Relaxed structures: amorphous In53Al40Sn7 oxide

A learned potential made each cell by melting and quenching, and DFT then relaxed it at 0 K.

A cell of the glass, with its volume free (Al15In21O60Sn3), relaxed in r2SCAN+rVV10:
99
Lattice="10.6929 0 0 0 10.6929 0 0 0 10.6929" pbc="T T T"
In 10.065 5.12 0.045
O 3.848 1.467 0.105
O 6.876 5.836 0.108
Al 9.332 2.172 0.205
In 3.474 8.371 0.243
Al 6.621 7.541 0.419
O 2.812 3.83 0.674
O 1.938 9.518 0.941
Al 6.894 4.274 0.988
Al 4.43 2.939 1.112
O 2.688 6.647 1.078
O 1.338 1.702 1.344
O 10.213 6.79 1.312
Al 6.007 0.225 1.536
Sn 2.844 0.398 1.741
O 4.535 9.968 1.697
O 5.841 1.946 1.839
O 0.405 4.403 1.822
O 5.165 4.428 1.814
O 9.375 2.172 1.93
O 10.152 9.946 1.886
In 8.996 8.272 1.972
O 7.009 7.668 2.141
Al 1.765 3.293 2.296
In 1.185 6.414 2.521
O 7.695 4.346 2.563
O 3.368 2.355 2.74
O 7.135 10.54 2.884
In 9.11 0.594 3.148
In 9.568 3.831 3.294
O 2.592 4.85 3.33
Al 4.396 5.05 3.272
O 4.79 6.719 3.435
In 6.543 2.828 3.593
Al 6.4 7.345 3.734
O 2.511 10.648 3.7
O 0.826 2.957 4.039
O 9.644 8.243 4.01
O 1.961 7.642 4.076
O 10.349 5.566 4.391
In 0.867 9.345 4.392
O 8.358 2.266 4.486
O 5.356 4.2 4.501
O 5.817 8.79 4.545
O 5.289 1.155 4.645
Al 6.355 10.413 4.552
Sn 3.345 1.587 4.655
O 10.264 0.19 4.806
O 7.516 6.464 4.801
Al 9.244 6.854 5.032
In 3.868 7.931 4.956
In 1.52 4.768 5.214
O 7.559 0.129 5.728
O 3.131 3.327 5.711
In 0.329 1.913 5.857
In 6.256 5.183 6.145
O 2.157 1.011 6.152
O 4.499 6.422 6.256
Al 7.827 1.808 6.389
O 7.779 3.663 6.563
O 9.522 7.537 6.641
O 3.987 9.183 6.63
O 0.829 9.354 6.607
In 9.328 9.885 6.616
O 0.26 3.783 6.922
O 1.699 5.967 6.946
O 9.465 1.452 7.106
Al 3.75 3.015 7.335
O 5.262 3.822 7.596
In 2.6 10.327 7.679
O 4.124 1.348 7.949
O 6.604 6.539 7.937
In 0.931 7.653 7.86
In 4.54 7.583 8.015
Al 1.28 4.674 8.085
O 7.989 9.427 8.138
O 7.205 1.601 8.169
In 9.085 3.474 8.184
O 2.515 3.491 8.47
In 8.488 7.388 8.522
O 9.302 5.475 8.831
O 2.716 8.445 8.886
O 1.37 0.399 9.173
In 5.765 5.058 9.174
Sn 5.587 1.625 9.265
O 10.354 8.316 9.307
O 3.934 5.92 9.389
O 1.197 5.502 9.64
Al 7.884 10.16 9.712
O 10.534 2.997 9.823
In 1.863 2.216 10.003
O 5.324 8.156 10.114
O 9.179 0.529 10.256
O 5.619 3.321 10.374
O 6.45 0.217 10.48
Al 2.731 5.412 10.528
In 0.211 9.929 10.515
O 8.228 3.553 10.636
O 7.984 8.574 10.622

A cell of the glass, with its volume free (Al16In20O60Sn3), relaxed in r2SCAN+rVV10:
99
Lattice="10.583 0 0 0 10.583 0 0 0 10.583" pbc="T T T"
O 3.792 8.397 0.118
In 7.573 0.715 0.272
O 2.197 2.752 0.343
In 4.577 10.299 0.518
O 5.688 1.577 0.815
O 4.564 4.01 1.091
O 6.458 9.47 1.07
Al 4.697 5.76 1.231
In 9.856 6.769 1.158
O 2.613 0.187 1.273
O 0.437 4.982 1.401
O 7.139 4.269 1.527
In 2.285 8.219 1.475
O 2.963 6.094 1.594
In 9.569 3.294 1.741
Al 5.853 3.068 1.786
O 0.349 1.66 1.986
O 8.345 1.468 2.053
Al 2.114 1.91 2.057
O 0.415 8.114 2.244
O 8.081 6.996 2.361
Al 1.791 5.131 2.56
O 5.562 6.133 2.7
O 2.235 3.526 2.947
Al 7.309 5.442 2.925
Al 9.867 0.687 3.012
O 3.622 8.544 3.04
O 8.938 9.69 3.065
O 8.976 4.533 3.26
In 7.059 8.619 3.365
O 3.027 1.423 3.537
O 5.963 2.823 3.479
Al 10.391 8.853 3.717
O 5.939 10.349 3.723
O 1.632 6.067 3.961
In 7.287 1.224 4.051
In 3.894 10.289 4.056
O 0.56 10.404 4.082
In 3.83 6.775 4.203
O 9.347 1.712 4.405
Al 2.993 2.998 4.514
O 7.001 5.054 4.714
O 4.058 4.669 4.826
O 5.749 7.651 4.929
Al 5.637 3.607 5.077
O 10.164 7.821 5.099
In 8.944 3.751 5.178
O 4.364 2.349 5.544
Al 0.97 6.585 5.528
O 2.288 7.876 5.52
O 1.602 2.857 5.63
O 7.789 9.298 5.553
O 7.196 2.583 5.709
In 0.288 1.003 5.914
O 10.177 5.234 6.017
O 4.191 9.814 6.121
Sn 6.439 6.275 6.218
Al 9.203 8.532 6.462
O 1.859 5.463 6.7
Al 2.66 9.08 6.677
Al 0.808 3.997 6.774
O 5.789 4.339 6.814
In 6.172 9.56 6.78
O 1.929 0.107 6.902
O 9.99 2.727 6.896
O 7.986 7.15 7.106
O 9.697 10.152 7.113
In 3.72 1.245 7.197
In 3.715 4.786 7.178
O 4.734 6.691 7.208
O 5.819 0.914 7.527
Sn 6.863 2.602 7.708
O 10.481 7.672 7.65
In 9.482 5.903 8.03
O 3.08 3.041 8.117
O 8.21 4.204 8.085
O 2.631 8.285 8.254
O 0.331 4.327 8.583
O 5.795 8.692 8.693
Al 9.696 0.009 8.821
O 8.227 1.567 8.834
Al 9.606 2.926 8.773
Al 0.998 8.133 8.944
Sn 4.275 7.335 9.068
O 0.044 1.512 9.17
O 5.98 3.365 9.32
O 3.412 5.491 9.327
O 3.753 0.735 9.386
O 0.548 9.669 9.587
O 8.49 9.734 9.824
In 1.737 0.769 9.97
In 4.103 2.852 9.963
O 8.583 6.537 10.018
In 7.324 4.757 10.085
In 1.607 4.859 10.155
In 7.17 8.131 10.208
O 0.94 6.98 10.271
O 9.099 3.578 10.388
O 5.729 6.4 10.403

A cell of the glass, with its volume free (Al16In22O61Sn2), relaxed in r2SCAN+rVV10:
101
Lattice="10.6984 0 0 0 10.6984 0 0 0 10.6984" pbc="T T T"
In 9.056 4.786 0.168
Al 0.436 2.001 0.333
O 10.499 0.301 0.403
Al 1.36 5.166 0.371
O 5.107 5.072 0.504
O 5.454 10.326 0.73
In 3.486 0.584 1.015
O 0.629 3.666 1.005
In 1.947 8.47 1.048
O 10.529 6.001 1.301
Al 7.107 0.04 1.405
O 7.432 1.836 1.474
In 6.014 3.464 1.5
O 7.398 7.201 1.533
O 4.129 7.665 1.493
In 9.345 7.857 1.541
O 1.662 1.462 1.684
Al 4.232 5.928 1.75
O 4.277 2.28 1.924
O 2.617 5.219 1.854
O 8.129 4.309 2.033
O 8.528 9.856 2.255
O 2.889 9.798 2.387
In 10.614 0.17 2.535
O 0.415 8.696 2.503
In 2.396 3.212 2.623
O 9.877 2.183 2.766
In 10.123 4.671 2.935
O 5.406 5.459 2.984
O 6.113 10.636 3.07
Al 8.148 2.508 3.169
In 4.626 9.058 3.213
Sn 7.162 6.496 3.36
O 6.409 2.895 3.595
O 9.259 6.573 3.572
In 4.92 1.403 4.052
O 1.016 3.944 4.12
O 6.255 8.148 4.165
In 7.63 9.818 4.35
O 0.884 0.689 4.418
In 0.186 7.743 4.352
O 3.593 3.062 4.525
O 8.916 3.771 4.549
O 8.349 1.159 4.566
In 5.373 4.253 4.807
O 3.712 10.497 4.757
In 10.493 2.324 4.952
O 9.4 8.991 4.964
O 7.005 5.629 5.161
Al 2.069 10.582 5.396
O 4.141 5.654 5.524
O 1.443 6.645 5.471
In 2.279 4.785 5.697
O 5.939 0.71 5.814
O 1.258 9.079 5.798
Al 8.043 4.451 5.923
O 6.76 3.287 6.43
Sn 7.733 1.369 6.521
O 3.883 8.451 6.622
O 9.562 2.259 6.81
Al 2.222 7.766 6.757
O 7.934 10.051 6.839
In 9.985 9.22 6.921
In 5.057 6.743 7.011
In 4.472 10.574 7.016
O 2.439 0.498 7.057
O 1.365 3.512 7.066
O 8.788 5.037 7.368
O 6.983 7.433 7.407
O 2.731 6.209 7.631
O 9.949 7.322 7.824
O 4.575 2.042 8.11
Al 7.133 9.094 8.095
Al 6.032 3.062 8.209
In 10.269 3.726 8.164
O 5.423 4.763 8.191
Al 8.37 6.639 8.215
O 1.486 8.415 8.282
O 7.292 1.772 8.415
In 2.799 2.91 8.475
O 5.565 9.676 8.533
O 10.207 10.505 8.492
In 1.542 10.483 8.841
Al 0.432 7.265 9.204
Al 3.194 6.042 9.278
O 8.254 8.621 9.319
O 4.802 6.862 9.399
O 0.041 5.395 9.516
O 1.543 1.763 9.622
O 7.717 5.882 9.698
Al 6.028 5.345 9.752
O 2.669 4.474 9.857
O 9.483 2.791 10.043
Al 9.405 9.918 9.994
Al 7.849 1.926 10.136
O 6.666 3.394 10.067
In 4.891 8.746 10.289
O 2.935 9.792 10.288
O 1.962 6.832 10.374
O 7.954 0.181 10.463
O 10.526 8.43 10.508

A cell of the glass, with its volume free (Al16In20O60Sn3), relaxed in r2SCAN+rVV10:
99
Lattice="10.5732 0 0 0 10.5732 0 0 0 10.5732" pbc="T T T"
In 8.16 1.433 0.044
O 7.393 10.053 0.02
In 3.539 3.246 0.163
O 9.347 3.499 0.284
O 9.322 8.107 0.647
O 0.84 6.012 0.715
O 4.69 9.792 0.667
In 5.498 6.14 0.808
In 2.752 8.909 0.761
Al 7.949 4.348 1.131
O 7.117 2.705 1.241
Al 0.129 0.184 1.629
O 4.073 4.559 1.641
In 0.214 3.242 1.721
Al 10.144 6.914 1.722
O 3.775 7.266 1.696
O 0.996 9.247 1.879
In 7.867 9.188 1.904
O 9.064 5.513 1.994
O 1.183 1.453 2.137
O 4.163 1.759 2.058
Al 4.771 0.092 2.171
O 9.07 0.467 2.349
O 6.637 4.947 2.32
In 2.401 5.832 2.285
O 6.432 7.612 2.276
In 5.658 3.171 2.649
O 6.366 10.408 2.877
O 1.567 4.09 3.058
O 9.07 8.009 3.14
O 0.669 6.699 3.214
O 3.765 9.718 3.267
O 9.538 3.189 3.431
In 2.66 2.34 3.474
In 7.725 6.359 3.498
In 4.803 7.82 3.601
In 0.284 8.723 4.044
Sn 8.683 1.547 4.19
O 6.733 2.123 4.267
O 4.307 3.47 4.358
O 3.483 6.276 4.365
In 10.543 4.852 4.466
Al 6.179 10.548 4.627
O 10.18 0.265 4.86
O 2.138 0.978 4.876
O 6.023 6.225 4.862
O 2.157 8.697 4.942
O 4.699 0.85 5.009
Al 3.28 10.177 5.089
Al 4.612 5.065 5.24
O 8.69 5.6 5.264
O 5.481 9.002 5.269
O 7.732 10.566 5.447
Al 5.392 2.471 5.509
Al 2.442 7.075 5.579
O 1.154 3.483 5.662
O 9.768 8.467 5.816
O 0.991 6.126 5.852
O 9.188 2.396 6.029
Sn 0.675 1.591 6.089
O 5.982 4.103 6.059
Al 7.182 5.396 6.229
Al 9.216 10.036 6.412
O 3.536 4.889 6.658
O 3.074 10.156 6.937
Al 2.062 4.013 7.098
O 3.137 7.602 7.088
In 6.399 8.723 7.095
O 5.206 2.041 7.2
In 10.281 7.032 7.154
O 6.796 6.722 7.405
O 10.447 0.422 7.486
Al 8.783 2.988 7.647
O 2.301 2.257 7.668
O 7.822 4.502 7.733
O 8.298 9.332 7.821
Sn 3.966 0.858 8.217
Al 2.416 8.947 8.183
O 10.379 3.179 8.317
O 1.614 5.18 8.362
O 0.698 8.465 8.366
In 3.45 6.174 8.521
O 5.351 9.867 8.481
In 6.034 3.406 8.599
O 7.713 2.071 8.713
O 9.29 6.475 8.886
Al 7.501 6.269 9.002
In 0.892 1.511 9.192
O 2.42 10.53 9.405
O 4.617 4.813 9.525
In 9.563 9.04 9.456
O 3.162 7.984 9.558
O 4.743 1.98 9.729
In 0.077 4.851 9.688
O 6.344 7.549 9.871
Al 5.888 9.274 10.047
O 7.151 5.102 10.284
O 10.143 0.413 10.475
O 1.513 3.126 10.514

A cell of the glass, with its volume free (Al15In21O60Sn3), relaxed in r2SCAN+rVV10:
99
Lattice="10.5782 0 0 0 10.5782 0 0 0 10.5782" pbc="T T T"
In 6.787 1.059 0.03
O 0.078 4.416 0.13
Sn 2.308 8.469 0.121
O 3.305 3.999 0.451
O 1.805 10.323 0.553
O 7.507 8.197 0.738
O 2.884 6.653 0.828
Al 5.772 8.846 0.812
O 5.403 5.097 0.931
Al 9.146 5.249 0.946
Al 6.602 6.454 0.994
Al 3.433 0.45 1.232
O 10.09 6.708 1.237
O 3.987 9.239 1.24
O 0.278 1.559 1.269
In 1.655 4.851 1.535
O 9.998 9.404 1.575
O 6.184 10.397 1.642
O 4.436 1.938 1.795
Al 4.751 3.746 1.847
O 8.048 1.463 1.934
O 9.045 3.954 2.103
Al 0.856 10.458 2.097
O 7.685 5.876 2.289
O 5.78 7.602 2.401
In 8.161 9.912 2.427
O 2.482 0.551 2.802
Sn 9.751 2.224 2.817
O 1.505 8.702 2.792
O 6.216 3.489 2.938
In 3.61 8.102 2.968
O 3.579 4.173 3.148
Sn 10.437 7.527 3.054
In 6.009 1.433 3.216
O 1.246 5.985 3.181
O 0.895 3.305 3.286
Al 7.741 4.295 3.304
O 8.515 8.155 3.511
O 10.375 0.411 3.62
Al 7.105 7.028 3.621
In 2.703 2.322 3.808
O 7.293 0.187 4.163
O 3.898 6.711 4.363
O 8.798 3.102 4.464
O 7.437 5.441 4.613
Al 3.713 5.048 4.669
O 4.316 9.217 4.742
In 0.47 4.817 4.793
O 4.558 1.67 4.872
O 10.05 6.633 4.893
O 6.369 7.577 5.195
O 2.407 4.317 5.602
In 0.052 10.486 5.611
O 1.816 1.56 5.689
Al 4.633 7.717 5.733
In 6.728 9.627 5.693
In 3.221 10.566 5.782
O 4.928 4.93 5.969
Al 6.639 5.211 6.107
O 8.892 9.269 6.149
O 1.591 9.272 6.278
In 8.889 2.709 6.608
O 0.202 3.746 6.609
In 9.088 7.248 6.665
In 5.404 2.169 6.814
Al 1.857 2.945 6.841
O 6.976 3.603 6.842
O 7.049 0.825 6.934
O 3.556 6.865 6.866
O 9.964 1.036 7.213
O 5.384 8.793 7.209
O 7.4 6.143 7.404
O 4.128 0.638 7.515
O 3.619 3.304 7.523
Al 3.836 5.198 7.524
O 0.192 6.433 7.507
In 1.851 7.705 7.725
In 8.488 10.355 8.032
In 6.403 7.627 8.649
O 8.437 8.32 8.591
O 1.429 2.67 8.703
O 9.067 3.434 8.731
In 0.494 4.774 8.674
O 5.126 5.294 8.783
O 2.571 5.532 8.839
Al 4.473 10.059 8.785
In 7.069 4.277 9.003
O 3.274 8.769 8.98
In 3.525 2.586 9.49
O 5.92 2.565 9.462
O 0.718 8.108 9.569
O 6.001 9.738 9.661
O 8.737 0.593 9.892
In 10.278 2.072 9.922
O 3.964 0.704 10.108
Al 4.112 5.706 10.322
O 7.86 5.653 10.346
O 5.343 7.279 10.394
In 9.42 8.259 10.474

A cell of the glass, with its volume free (Al16In20O60Sn3), relaxed in r2SCAN+rVV10:
99
Lattice="10.7769 0 0 0 10.7769 0 0 0 10.7769" pbc="T T T"
O 6.929 0.275 0.118
O 1.158 1.266 0.108
O 9.407 6.283 0.111
O 4.273 0.129 0.247
O 9.705 0.004 0.362
O 1.499 6.514 0.424
O 6.236 6.565 0.381
Al 0.602 10.113 0.485
In 3.211 1.897 0.642
In 10.069 2.105 0.868
O 5.219 2.728 0.917
Al 10.692 6.844 1.131
Al 3.681 9.499 1.069
O 2.567 3.936 1.264
O 7.77 8.082 1.329
O 10.629 8.605 1.338
O 8.322 3.077 1.494
In 4.741 4.658 1.479
O 2.054 9.98 1.492
In 6.843 1.633 1.685
Al 6.564 7.071 2.226
O 4.813 6.495 2.494
In 8.963 9.2 2.509
O 10.515 5.867 2.561
O 2.716 1.572 2.73
O 10.745 3.012 2.722
O 4.152 8.996 2.709
O 8.48 0.374 2.895
Sn 1.863 3.516 3.07
In 8.951 4.269 3.147
O 7.516 5.796 3.08
O 5.883 0.847 3.404
O 4.389 3.854 3.409
Al 3.537 7.305 3.427
O 1.913 8.024 3.546
In 2.177 10.152 3.561
O 2.265 5.476 3.706
O 6.817 8.255 3.675
In 4.278 1.934 4.244
Sn 0.578 6.629 4.204
O 9.798 8.074 4.209
In 5.458 9.652 4.26
O 7.585 3.166 4.568
In 7.637 1.091 4.687
O 2.328 2.998 4.942
In 7.906 6.839 4.897
O 0.744 10.618 4.933
O 9.805 5.229 4.991
O 3.711 10.745 4.974
In 3.883 4.88 5.111
O 4.175 7.124 5.107
In 9.918 9.474 5.81
O 9.159 0.625 5.944
O 5.202 2.917 5.929
In 1.269 1.525 5.993
O 1.341 6.732 6.034
O 6.241 10.492 6.035
O 6.754 5.579 6.143
Al 6.83 3.751 6.172
O 8.244 8.252 6.369
Al 9.897 4.372 6.532
O 0.179 3.02 6.988
O 8.413 3.521 7.025
O 3.504 4.953 7.099
In 3.393 7.212 7.07
In 4.312 0.04 7.155
O 2.916 1.708 7.295
O 2.818 9.322 7.418
Al 0.502 6.928 7.543
O 0.042 8.636 7.495
In 9.185 1.677 7.747
O 10.16 5.631 7.717
In 7.148 9.267 7.707
O 0.542 0.576 7.94
Sn 4.251 3.186 7.928
Al 6.445 5.729 7.918
O 6.047 4.038 8.02
Al 1.251 9.746 8.132
O 5.205 6.943 8.353
O 8.149 0.158 8.543
O 5.153 1.494 8.605
O 1.929 6.912 8.613
O 5.404 9.699 8.699
In 1.101 2.424 8.982
O 7.718 5.976 9.061
In 9.403 4.736 9.497
O 9.549 2.615 9.604
O 2.997 3.206 9.579
O 8.043 8.642 9.591
Al 5.54 0.297 9.799
O 1.278 9.284 9.843
O 0.673 4.274 9.947
Al 4.865 6.892 10.108
Al 2.102 7.746 10.132
Al 8.334 10.278 10.157
O 3.877 5.504 10.434
Al 2.211 4.865 10.532
Al 7.885 7.141 10.498
O 3.741 8.178 10.666
